Relaxed crystal structures

Ca2MnO3Cl (P4/nmm), relaxed in r2SCAN:
{"group": "P4/nmm", "origin": 2, "cell": {"a": 3.728, "c": 14.472}, "sites": [["O", "2c", 0.25, 0.25, 0.0682], ["Mn", "2c", 0.25, 0.25, 0.2071], ["Cl", "2c", 0.25, 0.25, 0.4155], ["Ca", "2c", 0.25, 0.25, 0.9147], ["Ca", "2c", 0.25, 0.25, 0.6694], ["O", "4f", 0.75, 0.25, 0.2263]]}

MnPb8O (Cm), relaxed in r2SCAN:
{"group": "Cm", "cell": {"a": 6, "b": 3.498, "c": 52.145, "beta": 92.53}, "sites": [["Mn", "2a", 0, 0, 0], ["Mn", "2a", 0.3689, 0, 0.0482], ["Pb", "2a", 0.0056, 0, 0.7772], ["Pb", "2a", 0.0706, 0, 0.9432], ["Pb", "2a", 0.0826, 0, 0.1626], ["Pb", "2a", 0.1532, 0, 0.3292], ["Pb", "2a", 0.2222, 0, 0.4971], ["Pb", "2a", 0.2897, 0, 0.6652], ["Pb", "2a", 0.3561, 0, 0.8328], ["Pb", "2a", 0.4414, 0, 0.2168], ["Pb", "2a", 0.5098, 0, 0.3856], ["Pb", "2a", 0.579, 0, 0.5533], ["Pb", "2a", 0.6482, 0, 0.721], ["Pb", "2a", 0.7225, 0, 0.104], ["Pb", "2a", 0.7253, 0, 0.8901], ["Pb", "2a", 0.7967, 0, 0.2736], ["Pb", "2a", 0.8651, 0, 0.4414], ["Pb", "2a", 0.9352, 0, 0.6093], ["O", "2a", 0.3374, 0, 0.0079], ["O", "2a", 0.7029, 0, 0.0559]]}
